Relaxed structures from a DFT study of these cases:
- Mg (P63/mmc)
- pseudomorphic Mg on bare TaC(100)

They can include metastable forms and reference structures, such as a clean host or a free molecule. Learned potentials proposed many of the starting structures, and made any amorphous part.

Whole layers (C8MgTa8), relaxed in r2SCAN+rVV10 with the first 4 atoms held:
17
Lattice="2.6203 -1.7468 0 1.7468 2.6203 0 0 0 37.6" pbc="T T F"
Ta 0 0 2
C 2.184 0.437 2
C 0 0 4.227
Ta 2.184 0.437 4.227
Ta 0 0 6.464
C 2.184 0.437 6.453
C 0 0 8.663
Ta 2.184 0.437 8.704
Ta 0 0 10.881
C 2.184 0.437 10.928
C 0 0 13.126
Ta 2.184 0.437 13.141
Ta 0 0 15.338
C 2.184 0.437 15.385
Ta 2.184 0.437 17.487
C 0 0 17.644
Mg 2.184 0.437 20.72

Whole layers (C8MgTa8), relaxed in r2SCAN+rVV10 with the first 4 atoms held:
17
Lattice="2.6203 -1.7468 0 1.7468 2.6203 0 0 0 37.6" pbc="T T F"
Ta 0 0 2
C 2.184 0.437 2
C 0 0 4.227
Ta 2.184 0.437 4.227
Ta 2.62 -1.746 6.451
C 2.183 0.437 6.455
C 2.619 -1.746 8.655
Ta 2.182 0.438 8.708
Ta 2.618 -1.745 10.883
C 2.181 0.438 10.916
C 2.618 -1.745 13.128
Ta 2.181 0.439 13.114
Ta 2.617 -1.745 15.361
C 2.181 0.439 15.357
Ta 2.18 0.439 17.486
C 2.617 -1.745 17.606
Mg 2.617 -1.745 19.816

Whole layers (C8MgTa8), relaxed in PBEsol with the first 4 atoms held:
17
Lattice="2.6203 -1.7468 0 1.7468 2.6203 0 0 0 37.6" pbc="T T F"
Ta 0 0 2
C 2.184 0.437 2
C 0 0 4.227
Ta 2.184 0.437 4.227
Ta 0 0 6.438
C 2.184 0.437 6.442
C 0 0 8.637
Ta 2.184 0.437 8.681
Ta 0 0 10.855
C 2.184 0.437 10.883
C 0 0 13.088
Ta 2.184 0.437 13.077
Ta 0 0 15.309
C 2.184 0.437 15.307
Ta 2.184 0.437 17.427
C 0 0 17.546
Mg 0 0 19.753

Whole layers (C8MgTa8), relaxed in rev-vdW-DF2 with the first 4 atoms held:
17
Lattice="2.6203 -1.7468 0 1.7468 2.6203 0 0 0 37.6" pbc="T T F"
Ta 0 0 2
C 2.184 0.437 2
C 0 0 4.227
Ta 2.184 0.437 4.227
Ta 0 0 6.456
C 2.184 0.437 6.462
C 0 0 8.67
Ta 2.184 0.437 8.72
Ta 0 0 10.905
C 2.184 0.437 10.936
Ta 2.184 0.437 13.144
C 0 0 13.155
Ta 0 0 15.393
C 2.184 0.437 15.39
Ta 2.184 0.437 17.524
C 0 0 17.654
Mg 0 0 19.883

Whole layers (C8MgTa8), relaxed in RPBE with the first 4 atoms held:
17
Lattice="2.6203 -1.7468 0 1.7468 2.6203 0 0 0 37.6" pbc="T T F"
Ta 0 0 2
C 2.184 0.437 2
C 0 0 4.227
Ta 2.184 0.437 4.227
Ta 0 0 6.48
C 2.184 0.437 6.488
C 0 0 8.714
Ta 2.184 0.437 8.769
Ta 0 0 10.969
C 2.184 0.437 11.006
C 0 0 13.242
Ta 2.184 0.437 13.234
Ta 0 0 15.501
C 2.184 0.437 15.499
Ta 2.184 0.437 17.65
C 0 0 17.796
Mg 0 0 20.059

Whole layers (C8Mg2Ta8), relaxed in r2SCAN+rVV10 with the first 4 atoms held:
18
Lattice="2.6203 -1.7468 0 1.7468 2.6203 0 0 0 37.6" pbc="T T F"
Ta 0 0 2
C 2.184 0.437 2
C 0 0 4.227
Ta 2.184 0.437 4.227
Ta 0 0 6.46
C 2.184 0.437 6.453
C 0 0 8.66
Ta 2.184 0.437 8.707
Ta 0 0 10.881
C 2.184 0.437 10.927
C 0 0 13.125
Ta 2.184 0.437 13.139
Ta 0 0 15.36
C 2.184 0.437 15.367
Ta 2.184 0.437 17.486
C 0 0 17.625
Mg 0 0 19.849
Mg 2.184 0.437 22.055

Whole layers (C8Mg2Ta8), relaxed in r2SCAN+rVV10 with the first 4 atoms held:
18
Lattice="2.6203 -1.7468 0 1.7468 2.6203 0 0 0 37.6" pbc="T T F"
Ta 0 0 2
C 2.184 0.437 2
C 0 0 4.227
Ta 2.184 0.437 4.227
Ta 2.619 -1.746 6.464
C 2.183 0.437 6.453
C 2.619 -1.746 8.662
Ta 2.182 0.438 8.706
Ta 2.618 -1.745 10.879
C 2.181 0.438 10.93
C 2.617 -1.745 13.128
Ta 2.18 0.439 13.145
Ta 2.617 -1.744 15.354
C 2.18 0.439 15.363
Ta 2.18 0.439 17.469
C 2.616 -1.744 17.719
Mg 3.49 -0.434 20.036
Mg 1.306 -0.871 22.262

Whole layers (C8Mg2Ta8), relaxed in PBEsol with the first 4 atoms held:
18
Lattice="2.6203 -1.7468 0 1.7468 2.6203 0 0 0 37.6" pbc="T T F"
Ta 0 0 2
C 2.184 0.437 2
C 0 0 4.227
Ta 2.184 0.437 4.227
Ta 0 0 6.444
C 2.184 0.437 6.44
C 0 0 8.64
Ta 2.184 0.437 8.679
Ta 0 0 10.854
C 2.184 0.437 10.892
C 0 0 13.084
Ta 2.184 0.437 13.094
Ta 0 0 15.306
C 2.184 0.437 15.315
Ta 2.184 0.437 17.425
C 0 0 17.561
Mg 0 0 19.783
Mg 2.184 0.437 21.999

Whole layers (C8Mg2Ta8), relaxed in rev-vdW-DF2 with the first 4 atoms held:
18
Lattice="2.6203 -1.7468 0 1.7468 2.6203 0 0 0 37.6" pbc="T T F"
Ta 0 0 2
C 2.184 0.437 2
C 0 0 4.227
Ta 2.184 0.437 4.227
Ta 0 0 6.463
C 2.184 0.437 6.46
C 0 0 8.672
Ta 2.184 0.437 8.717
Ta 0 0 10.902
C 2.184 0.437 10.944
C 0 0 13.15
Ta 2.184 0.437 13.162
Ta 0 0 15.39
C 2.184 0.437 15.398
Ta 2.184 0.437 17.524
C 0 0 17.667
Mg 0 0 19.902
Mg 2.184 0.437 22.138

Whole layers (C8Mg2Ta8), relaxed in RPBE with the first 4 atoms held:
18
Lattice="2.6203 -1.7468 0 1.7468 2.6203 0 0 0 37.6" pbc="T T F"
Ta 0 0 2
C 2.184 0.437 2
C 0 0 4.227
Ta 2.184 0.437 4.227
Ta 0 0 6.488
C 2.184 0.437 6.488
C 0 0 8.718
Ta 2.184 0.437 8.769
Ta 0 0 10.968
C 2.184 0.437 11.017
C 0 0 13.242
Ta 2.184 0.437 13.255
Ta 0 0 15.504
C 2.184 0.437 15.512
Ta 2.184 0.437 17.656
C 0 0 17.812
Mg 0 0 20.086
Mg 2.184 0.437 22.377

Whole layers (C8Mg3Ta8), relaxed in r2SCAN+rVV10 with the first 4 atoms held:
19
Lattice="2.6203 -1.7468 0 1.7468 2.6203 0 0 0 37.6" pbc="T T F"
Ta 0 0 2
C 2.184 0.437 2
C 0 0 4.227
Ta 2.184 0.437 4.227
Ta 0 0 6.458
C 2.184 0.437 6.453
C 0 0 8.658
Ta 2.184 0.437 8.705
Ta 0 0 10.881
C 2.184 0.437 10.923
C 0 0 13.124
Ta 2.184 0.437 13.132
Ta 0 0.001 15.354
C 2.184 0.437 15.362
Ta 2.184 0.437 17.481
C 0 0 17.621
Mg 0 0 19.846
Mg 2.184 0.437 22.069
Mg 0 0 24.302

Whole layers (C8Mg3Ta8), relaxed in PBEsol with the first 4 atoms held:
19
Lattice="2.6203 -1.7468 0 1.7468 2.6203 0 0 0 37.6" pbc="T T F"
Ta 0 0 2
C 2.184 0.437 2
C 0 0 4.227
Ta 2.184 0.437 4.227
Ta 0 0 6.442
C 2.184 0.437 6.44
C 0 0 8.638
Ta 2.184 0.437 8.679
Ta 0 0 10.854
C 2.184 0.437 10.888
C 0 0 13.084
Ta 2.184 0.437 13.089
Ta 0 0 15.301
C 2.184 0.437 15.31
Ta 2.184 0.437 17.42
C 0 0 17.56
Mg 0 0 19.781
Mg 2.184 0.437 22.015
Mg 0 0 24.261

Whole layers (C8Mg3Ta8), relaxed in rev-vdW-DF2 with the first 4 atoms held:
19
Lattice="2.6203 -1.7468 0 1.7468 2.6203 0 0 0 37.6" pbc="T T F"
Ta 0 0 2
C 2.184 0.437 2
C 0 0 4.227
Ta 2.184 0.437 4.227
Ta 0 0 6.461
C 2.184 0.437 6.46
C 0 0 8.672
Ta 2.183 0.437 8.717
Ta 0 0 10.903
C 2.183 0.437 10.941
C 2.62 -1.747 13.151
Ta 2.183 0.437 13.157
Ta 2.62 -1.747 15.386
C 2.183 0.437 15.394
Ta 2.183 0.437 17.52
C 2.62 -1.747 17.668
Mg 2.62 -1.747 19.902
Mg 2.183 0.437 22.146
Mg 2.62 -1.747 24.43

Whole layers (C8Mg3Ta8), relaxed in RPBE with the first 4 atoms held:
19
Lattice="2.6203 -1.7468 0 1.7468 2.6203 0 0 0 37.6" pbc="T T F"
Ta 0 0 2
C 2.184 0.437 2
C 0 0 4.227
Ta 2.184 0.437 4.227
Ta 0 0 6.486
C 2.184 0.437 6.488
C 0 0 8.717
Ta 2.183 0.437 8.768
Ta 0 0 10.969
C 2.183 0.437 11.014
C 0 0 13.242
Ta 2.183 0.437 13.25
Ta 0 0 15.499
C 2.183 0.437 15.507
Ta 2.183 0.437 17.651
C 0 0 17.813
Mg 0 0 20.087
Mg 2.183 0.437 22.407
Mg 0 0 24.744
